Relaxed structures from a DFT study of randomly placed Al atoms on Ta sites in TaN (Fm-3m); 2.9 per 100 lattice sites, or 6% of the Ta sites

They can include metastable forms, forms that only their symmetry keeps from distorting, and reference structures, such as a clean host or a free molecule. Many lattices were held, and may come from another functional. Learned potentials proposed many of the starting structures, and made any amorphous part.

A periodic cell (6 Al, 104 N and 98 Ta atoms), relaxed in PBEsol with the lattice free:
208
Lattice="10.8332 6.6065 -0.0296 -6.4849 8.813 -6.519 -4.3579 6.5984 10.8846" pbc="T T T"
Ta -6.436 8.887 -6.404
Ta -4.381 8.886 -4.438
Ta -0.054 8.944 -4.403
Ta -2.135 10.945 -4.417
Ta 2.226 10.931 -4.441
Ta 2.171 15.397 -4.431
N -4.389 6.551 -4.348
N -4.325 11.106 -4.308
N 0.05 11.185 -4.326
N 2.341 13.165 -4.328
Al 4.39 13.162 -4.343
Ta 0.087 13.375 -4.342
N 4.336 15.192 -4.271
N -2.217 8.719 -4.248
N -2.144 13.171 -4.22
N 6.456 11.086 -2.414
N -2.151 6.745 -2.267
N 0.054 8.689 -2.257
N -4.258 8.811 -2.268
N -6.515 10.942 -2.257
N 2.131 11.178 -2.259
N 4.322 13.172 -2.332
Ta 0.002 6.49 -2.219
N 2.144 6.788 -2.225
N 4.361 8.743 -2.235
N -2.174 11.209 -2.241
N -0.156 13.146 -2.162
N -4.137 13.177 -2.197
Al -2.144 13.217 -2.202
Ta 0.056 15.34 -2.24
N 2.245 15.545 -2.247
Ta -2.204 4.481 -2.082
Ta -4.307 6.63 -2.107
Ta 6.533 8.926 -2.077
Ta -2.092 8.957 -2.072
Ta 2.19 8.973 -2.086
Ta -0.035 10.926 -2.142
Ta -4.325 11 -2.082
Ta 4.295 10.962 -2.146
Ta 2.106 13.348 -2.149
Ta 4.41 15.363 -2.088
Ta 2.155 17.698 -2.084
N -2.178 13.144 -0.157
N -0.008 2.31 -0.081
Ta -2.182 6.504 -0.103
Ta 2.17 6.47 -0.068
N 8.701 6.645 -0.128
N 4.338 6.769 -0.109
Ta -4.421 8.705 -0.075
Ta 8.649 8.786 -0.067
Ta -0.059 8.881 -0.092
Ta 2.206 10.888 -0.065
Ta -2.152 10.953 -0.062
Ta 6.538 10.955 -0.144
Ta -6.49 11.137 -0.051
Ta -4.402 13.112 -0.053
Ta 4.338 13.357 -0.094
N -4.312 15.334 -0.08
Ta 2.146 15.29 -0.052
N -0.002 15.531 -0.096
Ta 0.078 17.737 -0.101
Ta 2.153 2.049 0.002
N 2.167 4.229 0.019
N 6.454 4.317 -0.016
Ta 0.021 4.51 -0.025
N -0.007 6.703 0.016
Ta 4.308 8.94 -0.026
N 4.38 11.177 0.011
N 2.195 13.068 0.045
Ta 0.033 13.289 0.013
Ta 4.303 4.55 0.057
N -4.341 6.512 0.101
Ta 6.509 6.561 0.076
N -2.237 8.712 0.084
N 2.122 8.662 0.063
N -4.318 10.896 0.112
N 0.027 11.068 0.125
N -6.56 13.365 0.051
Ta -2.136 15.31 0.107
N 4.27 15.577 0.079
N 2.207 17.491 0.118
N -2.14 4.343 0.201
N 6.483 8.778 0.18
Ta -0.009 2.055 2.085
N -2.153 6.386 2.095
Ta 4.36 6.55 2.094
N 2.197 6.715 2.067
N 4.538 8.756 2.137
N -4.334 8.901 2.125
N 0.051 8.952 2.103
N 2.007 11.06 2.122
N 4.373 13.086 2.085
N -8.644 13.294 2.084
N -4.334 13.377 2.112
Ta -0.072 15.245 2.063
N 2.12 15.48 2.142
Ta -4.387 15.56 2.129
N -0.012 17.435 2.073
Ta -2.197 17.602 2.073
Al -2.184 4.343 2.188
N -0.135 4.344 2.171
Ta 2.11 4.507 2.176
Ta 0.003 6.655 2.243
N 6.498 6.861 2.183
Ta -2.146 8.675 2.246
Ta 2.276 8.887 2.23
Al 6.554 8.882 2.171
N 8.582 8.889 2.173
N -6.489 10.896 2.165
N -2.038 10.929 2.178
Ta 4.245 10.91 2.154
N 6.558 10.93 2.15
Al -0.008 10.975 2.155
N 0.028 12.966 2.164
Ta -6.484 13.107 2.219
Ta -2.15 13.195 2.153
Ta 2.192 13.256 2.233
Ta 4.308 15.281 2.208
Ta -4.29 6.664 2.283
Ta -4.309 11.133 2.267
N -6.554 15.306 2.299
N -2.225 15.42 2.299
Ta 2.136 17.689 2.303
Ta 0.036 19.671 2.275
N -2.138 4.455 4.165
Ta 2.068 6.525 4.241
N 6.48 8.74 4.174
N 0.012 10.943 4.214
N 4.31 6.49 4.341
Ta -2.226 6.66 4.276
Ta -4.308 8.642 4.302
Ta -0.045 8.675 4.251
Ta 4.283 8.881 4.286
Ta 2.208 10.893 4.301
N 4.365 11.118 4.311
Ta -8.686 13.097 4.294
Ta -4.36 13.093 4.279
Ta -0.078 13.186 4.31
Ta 4.298 13.331 4.278
N -2.239 13.387 4.328
N -8.627 15.263 4.285
N -4.301 15.297 4.302
Ta 2.227 15.312 4.331
N 0.043 15.403 4.254
N 4.389 15.577 4.343
Ta -0.021 17.652 4.287
N -6.546 17.783 4.29
N -2.229 17.754 4.265
Ta 0.08 4.348 4.376
N 2.115 8.69 4.414
N -2.177 8.946 4.406
N -4.328 10.844 4.4
Ta 6.511 10.912 4.42
Ta -6.504 11.145 4.38
Ta -2.158 11.152 4.397
N 2.114 13.085 4.429
N -6.522 13.385 4.352
Ta -4.401 17.506 4.377
Ta -2.227 19.919 4.397
N -4.39 6.467 4.469
N -0.085 6.507 4.472
Ta -6.469 15.563 4.468
Ta -2.13 15.563 4.481
N 2.157 17.501 4.542
N -0.023 19.861 4.53
Ta -2.22 4.288 6.408
N 4.41 8.624 6.418
N 0.019 8.96 6.439
N 4.408 13.036 6.41
Ta -0.119 15.51 6.45
N -2.14 6.472 6.455
Ta -2.175 8.679 6.546
N -4.372 8.919 6.484
Ta 4.307 10.848 6.474
N 2.115 11.004 6.497
Ta -4.452 11.118 6.539
Ta -0.074 11.143 6.493
Ta -6.468 13.103 6.485
Ta -2.11 13.131 6.502
N -4.293 13.344 6.472
N 0.084 13.358 6.463
Ta 4.265 15.285 6.477
Al 2.116 17.617 6.51
N 0.088 17.736 6.523
Ta 2.221 8.768 6.587
N -6.699 10.915 6.584
N -2.263 10.894 6.58
N 6.458 11.116 6.621
Ta 2.252 13.248 6.623
N -2.275 15.314 6.64
N 2.088 15.534 6.557
Ta -4.296 6.697 6.655
Ta 0.009 6.744 6.656
Ta -2.241 6.681 8.64
Ta -0.011 8.699 8.622
Ta -0.069 13.116 8.596
Ta 4.245 13.26 8.565
N 4.364 15.488 8.638
Ta -4.298 8.635 8.65
N -2.16 8.941 8.718
N -4.377 10.838 8.696
N -0.033 10.913 8.713
N 4.335 11.024 8.69
Ta 2.15 11.179 8.691
N 2.125 8.997 8.759
Ta -2.204 11.144 8.753
N 6.414 13.035 8.801
N 2.066 13.369 8.806

A periodic cell (6 Al, 104 N and 98 Ta atoms), relaxed in PBEsol with the lattice free:
208
Lattice="-10.9002 0.0027 -6.6167 -4.3614 8.6361 8.8208 4.3639 8.6489 -8.8323" pbc="T T T"
N -6.562 8.671 -13.423
Ta -4.419 8.62 -13.129
Ta -4.495 6.447 -11.189
Ta -6.534 8.692 -11.14
Ta -2.113 8.654 -11.082
Ta -8.652 10.79 -11.115
Ta -4.396 10.782 -11.127
N -6.594 6.515 -10.875
N -8.704 8.628 -10.872
N -4.323 8.619 -10.891
N 0.064 8.629 -10.795
N -6.52 10.844 -10.81
N -6.6 4.313 -9.059
N -4.328 6.492 -8.967
Ta -2.106 6.448 -8.916
N -8.714 6.659 -8.919
N -6.668 8.64 -8.899
N -4.262 10.754 -8.892
N -6.546 12.983 -8.913
Ta -8.743 4.404 -8.761
N -2.082 8.643 -8.81
Al 0.08 8.642 -8.825
Al -8.687 8.691 -8.836
N 2.121 8.652 -8.775
N -8.685 10.732 -8.762
Ta -8.716 12.973 -8.825
Ta -6.542 6.454 -8.694
Ta -4.41 8.612 -8.674
Ta -6.438 10.796 -8.651
Ta -2.074 10.849 -8.687
N 0.075 8.631 -6.86
Ta -8.734 2.083 -6.761
Ta -6.529 4.327 -6.786
N 2.156 6.525 -6.768
Ta -8.711 6.432 -6.747
Ta -4.452 6.527 -6.737
N -2.253 6.462 -6.746
N -8.701 8.707 -6.721
Ta -6.446 8.662 -6.692
N 2.165 10.83 -6.749
Ta -6.491 12.984 -6.651
Ta -2.045 12.985 -6.682
Ta -0.046 6.49 -6.576
Ta -2.064 8.635 -6.55
N -10.674 10.8 -6.597
Al -8.733 10.751 -6.64
Ta -4.499 10.827 -6.65
Ta -0.024 10.806 -6.599
N -8.717 12.965 -6.621
N -10.723 15.137 -6.554
Al -8.756 15.104 -6.583
N -8.717 4.266 -6.505
N -4.344 4.319 -6.491
Ta -2.142 4.284 -6.533
N -4.25 8.678 -6.462
Ta 2.197 8.67 -6.502
N -6.782 10.826 -6.541
N -2.296 10.817 -6.546
N -4.23 12.959 -6.471
N -6.798 15.124 -6.499
N -10.867 2.177 -6.448
N -6.605 2.168 -6.445
N -10.836 6.482 -6.443
N -6.583 6.491 -6.429
N -10.936 12.954 -4.659
N -10.812 4.313 -4.6
N -6.563 4.311 -4.61
Ta -0.032 4.35 -4.599
Ta -2.077 6.441 -4.564
N -10.816 8.602 -4.634
N -8.683 10.806 -4.618
N -8.712 15.099 -4.587
N -8.719 2.14 -4.524
N -4.309 2.153 -4.511
Ta 2.197 6.439 -4.519
N -8.706 6.487 -4.508
N -4.309 6.473 -4.516
N -6.611 8.575 -4.461
Ta 0.022 8.724 -4.539
Ta -2.027 10.715 -4.444
Ta -10.895 10.777 -4.368
Ta -6.476 10.754 -4.415
N -4.249 10.821 -4.439
N 0.107 10.993 -4.379
Ta -8.817 12.957 -4.35
N -6.632 12.957 -4.408
N -2.062 12.969 -4.412
Al 0.023 12.983 -4.432
N 2.095 12.982 -4.359
N -4.277 15.136 -4.445
Ta -6.506 15.175 -4.361
Ta -8.693 4.313 -4.265
Ta -4.431 4.3 -4.257
N -2.234 4.333 -4.294
Ta -10.916 6.449 -4.257
N 0.052 6.538 -4.313
Ta -4.446 8.643 -4.281
N -2.229 8.575 -4.323
Ta -8.756 8.66 -4.316
Ta -4.472 12.99 -4.346
Ta -10.906 15.136 -4.331
Ta -10.915 2.178 -4.245
Ta -6.527 2.205 -4.244
Ta -6.509 6.409 -4.24
N 0.074 12.988 -2.485
N -2.209 2.169 -2.381
N -0.001 4.31 -2.433
Ta -10.915 8.634 -2.377
N 0.232 8.66 -2.351
Ta -8.926 10.821 -2.382
Ta -10.9 12.959 -2.382
Ta -4.411 2.135 -2.26
Ta -10.914 4.339 -2.319
Ta -6.534 4.348 -2.301
Ta -8.798 6.493 -2.288
Ta -4.442 6.502 -2.281
N -2.227 6.496 -2.338
N -6.756 10.786 -2.296
N -2.29 10.797 -2.25
N -4.189 12.939 -2.262
N -2.278 15.088 -2.328
Ta -13.028 6.532 -2.24
Ta -6.465 8.647 -2.208
Ta -4.502 10.795 -2.233
Ta -0.024 10.827 -2.17
Ta -6.454 12.922 -2.167
N -6.69 15.101 -2.218
Ta -4.476 15.11 -2.228
Ta -0.02 2.149 -2.13
Ta -2.139 4.34 -2.073
Ta -0.001 6.481 -2.11
N -8.693 8.66 -2.1
N -4.202 8.658 -2.137
Ta -2.003 8.652 -2.105
N -11.142 10.797 -2.129
Ta -2.019 12.93 -2.146
N -8.672 12.953 -2.118
Ta -0.041 15.122 -2.145
N -6.6 2.176 -2.011
N -8.729 4.314 -2.028
N -4.349 4.321 -2.022
N -10.907 6.479 -1.974
N -6.642 6.494 -2.021
Ta -0.002 4.318 -0.158
N -10.949 8.645 -0.197
Ta -0.061 8.643 -0.173
Ta -6.467 10.799 -0.158
N -13.115 10.865 -0.186
Ta -0.025 12.966 -0.207
Ta -2.058 15.109 -0.16
Ta -2.097 2.18 -0.15
N -6.603 4.36 -0.09
N -4.262 6.423 -0.052
Ta -2.067 6.492 -0.118
N -8.712 10.838 -0.146
Ta -2.027 10.8 -0.056
Ta -4.446 13.053 -0.136
N -4.289 1.995 -0.024
N -8.663 6.47 -0.033
Ta -4.478 8.616 -0.005
N -6.67 8.655 0.007
N -4.258 10.833 -0.018
N -4.278 15.281 0.005
N -2.209 4.34 0.137
N -13.083 6.483 0.139
Ta -6.443 6.503 0.137
N -2.277 8.644 0.072
Ta -13.064 8.694 0.091
Ta -8.833 8.676 0.147
Ta -10.944 10.806 0.078
N -6.635 12.926 0.066
Ta -8.829 13.01 0.115
N -2.25 12.951 0.053
Ta -4.422 4.231 0.195
Ta -8.757 4.252 0.178
Ta -10.852 6.512 0.193
N -6.66 10.786 2.017
N -4.306 12.96 1.998
N -2.224 6.487 2.126
Ta -10.899 8.632 2.099
N -4.201 8.658 2.1
Ta -8.843 10.743 2.072
Ta -8.906 6.437 2.178
Ta -4.422 6.479 2.189
Ta -6.453 8.646 2.231
Ta -2.024 8.648 2.247
Ta -4.453 10.803 2.212
Ta -2.064 4.334 2.343
N -6.707 6.479 2.268
N -13.094 8.482 2.291
N -2.226 10.819 2.298
Ta -2.144 13.01 2.273
N -8.674 8.591 2.37
N -4.251 4.332 2.458
Ta -6.443 10.862 4.223
Ta -4.422 8.595 4.253
N -10.975 8.689 4.3
N -4.282 6.352 4.438
Ta -6.412 6.577 4.366
N -6.629 8.728 4.444
N -2.222 8.782 4.426
N -4.225 10.788 4.439
Al -2.222 10.808 4.429
N -2.208 12.832 4.447
Ta -8.81 8.645 4.597
N -4.295 8.626 6.405
Ta -6.472 8.631 6.651
Ta -4.371 8.66 8.647

A periodic cell (6 Al, 104 N and 98 Ta atoms), relaxed in PBEsol with the lattice free:
208
Lattice="-0.0033 -8.6822 8.7 -4.4358 8.6237 8.643 -13.296 -2.1554 -2.1545" pbc="T T T"
Ta -13.17 -2.132 -2.132
Ta -11.215 -2.165 -0.055
N -13.44 -2.147 0.041
N -9.001 -2.135 0.001
N -10.939 -0.012 0.043
N -2.097 -0.038 0.023
N -6.541 -0.066 0.221
Ta -8.795 -2.185 2.131
N -10.948 -2.145 2.112
N -13.397 -0.017 2.114
N -13.395 -4.36 2.195
N -8.732 -4.353 2.196
Ta -11.127 -4.325 2.183
Ta -13.142 -2.193 2.217
N -6.589 -2.203 2.185
Ta -4.305 -2.21 2.185
N -2.047 -2.14 2.201
Al -6.613 -0.073 2.19
N -4.622 -0.091 2.162
Ta -11.149 0.019 2.233
N -8.737 -0.014 2.212
Ta -2.363 0.024 2.186
N -6.528 1.92 2.237
N -15.388 2.139 2.21
Ta -4.351 2.059 2.204
Ta -13.159 2.162 2.215
N -6.515 -4.333 4.136
N -6.542 -0.046 4.158
N -2.122 -4.496 4.34
Ta -13.139 -4.291 4.344
Ta -2.342 -2.276 4.335
Ta -11.193 -2.209 4.29
N -8.968 -2.184 4.324
N -15.366 0.042 4.301
Ta -13.154 0.051 4.279
Ta -4.324 0.053 4.288
Ta -11.192 2.089 4.258
N -8.995 2.111 4.251
Ta -2.358 2.124 4.285
Ta -8.787 4.29 4.325
N -13.421 -6.486 4.373
Ta -11.19 -6.489 4.394
Ta -6.71 -6.484 4.351
N -10.892 -4.347 4.352
Ta -8.688 -4.346 4.416
Ta -4.33 -4.288 4.369
Ta -6.735 -2.204 4.399
N -13.415 -2.122 4.396
N -4.541 -2.113 4.382
N -10.931 -0.066 4.405
N -2.074 -0.07 4.353
Ta -8.73 -0.028 4.424
Ta -6.744 2.127 4.382
Ta -15.648 2.198 4.391
N -13.433 2.21 4.384
N -4.56 2.223 4.393
N -10.988 4.28 4.411
N -8.926 -6.489 4.555
N -2.166 -6.493 6.36
Ta -6.762 -4.319 6.381
N -13.434 -0.08 6.446
Ta -6.752 -0.054 6.382
N -4.554 -0.098 6.442
N -10.941 2.192 6.425
Ta -8.741 2.203 6.428
Ta -6.78 4.247 6.429
N -4.568 4.244 6.397
N -13.383 4.33 6.426
N -13.482 -8.675 6.494
Ta -11.196 -8.638 6.544
N -8.979 -8.497 6.513
N -10.891 -6.481 6.522
N -13.454 -4.394 6.484
N -4.588 -4.445 6.512
Ta -11.181 -4.326 6.518
Ta -2.366 -4.312 6.519
N -10.942 -2.141 6.462
Ta -8.755 -2.146 6.523
N -2.065 -2.137 6.471
Ta -15.638 -0.058 6.471
Ta -2.34 0.041 6.52
Ta -13.165 2.093 6.543
Ta -15.609 4.307 6.503
N -8.989 4.337 6.533
N -6.543 6.439 6.545
Ta -4.324 6.41 6.489
Ta -4.372 -6.593 6.552
Ta -13.168 -6.536 6.572
Al -8.882 -6.469 6.573
N -6.776 -6.508 6.556
Ta -4.338 -2.27 6.589
N -15.382 -2.232 6.552
Ta -13.162 -2.245 6.579
N -6.509 -2.194 6.562
Ta -11.201 0.046 6.569
N -8.994 0.036 6.57
N -15.368 2.129 6.563
N -6.526 2.097 6.599
Ta -4.327 2.085 6.575
Ta -11.173 4.332 6.641
Ta -6.788 -8.708 6.692
N -8.936 -4.399 6.653
Ta -13.174 -8.657 8.648
Ta -2.401 -6.558 8.593
N -8.966 -6.391 8.571
N -15.447 -4.319 8.649
Ta -13.177 -4.314 8.629
N -6.767 -4.323 8.643
Ta -11.186 -2.194 8.643
Ta -2.382 -2.247 8.612
N -15.393 0.028 8.634
Ta -13.164 0.007 8.61
N -6.515 0.043 8.578
Ta -4.321 0.05 8.6
Ta -11.176 2.142 8.616
N -8.984 2.112 8.601
Ta -13.124 4.308 8.605
N -6.503 4.285 8.606
Ta -4.297 4.35 8.572
Ta -11.178 6.412 8.61
N -8.957 6.476 8.583
Ta -8.736 -8.632 8.699
Ta -4.36 -8.636 8.73
N -13.446 -6.488 8.742
Ta -11.19 -6.531 8.653
N -4.601 -6.456 8.732
N -10.926 -4.361 8.697
Al -8.899 -4.351 8.666
N -2.132 -4.401 8.707
Ta -4.386 -4.287 8.651
Ta -15.663 -2.136 8.729
Ta -6.764 -2.081 8.708
Ta -8.735 -0.068 8.713
N -10.943 -0.028 8.73
Ta -15.626 2.187 8.732
N -4.573 2.203 8.742
Ta -17.565 4.309 8.684
N -15.319 4.33 8.667
Ta -8.742 4.291 8.735
Ta -6.767 6.413 8.708
N -4.562 6.496 8.665
Ta -6.78 -6.557 8.78
N -8.938 -2.328 8.756
N -13.431 -2.155 8.752
N -4.575 -2.114 8.751
Ta -6.772 2.144 8.787
N -13.411 2.163 8.756
N -10.944 4.279 8.878
N -8.962 -4.265 10.742
N -10.928 -6.507 10.801
Ta -8.711 -6.488 10.778
N -2.093 -6.502 10.792
N -4.606 -4.463 10.776
Ta -15.68 -4.378 10.834
N -13.456 -4.375 10.781
Al -8.92 -2.271 10.786
N -10.922 -2.177 10.792
N -13.433 -0.078 10.783
N -4.577 -0.105 10.797
Ta -15.652 -0.049 10.803
Ta -6.784 -0.029 10.784
Ta -17.609 2.094 10.823
Ta -8.81 2.054 10.807
N -10.99 2.267 10.796
Al -11.014 4.301 10.831
Ta -6.766 4.31 10.793
N -4.548 4.28 10.776
Ta -6.797 -4.534 10.858
Ta -11.19 -4.352 10.883
Ta -2.393 -4.345 10.892
N -6.783 -2.267 10.871
Ta -4.394 -2.29 10.894
N -15.39 -2.215 10.882
Ta -13.164 -2.223 10.933
N -8.973 -0.219 10.865
Ta -11.166 0 10.901
N -15.361 2.126 10.887
Ta -4.355 2.09 10.896
N -9.023 4.247 10.873
Ta -13.139 2.071 10.961
N -6.583 2.141 11.012
N -8.981 -2.265 12.78
Ta -13.169 -4.326 12.938
Ta -4.352 -4.289 12.921
Ta -11.176 -2.208 12.941
N -15.387 -4.327 13.02
N -6.55 -4.327 12.996
Ta -15.662 -2.176 13.03
N -4.614 -2.13 13.044
Ta -17.634 -0.05 12.992
Ta -8.786 -0.109 13.023
N -15.395 -0.018 12.997
Ta -13.164 -0.008 12.961
Ta -4.349 0.015 12.989
N -6.588 0.106 12.993
N -8.758 2.115 13.002
Al -6.659 2.121 13.003
N -4.654 2.134 13.027
N -13.435 -2.168 13.081
Ta -6.805 -2.129 13.07
N -10.976 -0.035 13.13
Ta -8.773 -2.215 15.037
N -10.951 -2.221 15.125
N -15.362 -2.186 15.162
Ta -13.161 -2.135 15.218
N -9.03 -0.091 15.206
N -4.591 -0.083 15.176
Ta -6.801 -0.045 15.199
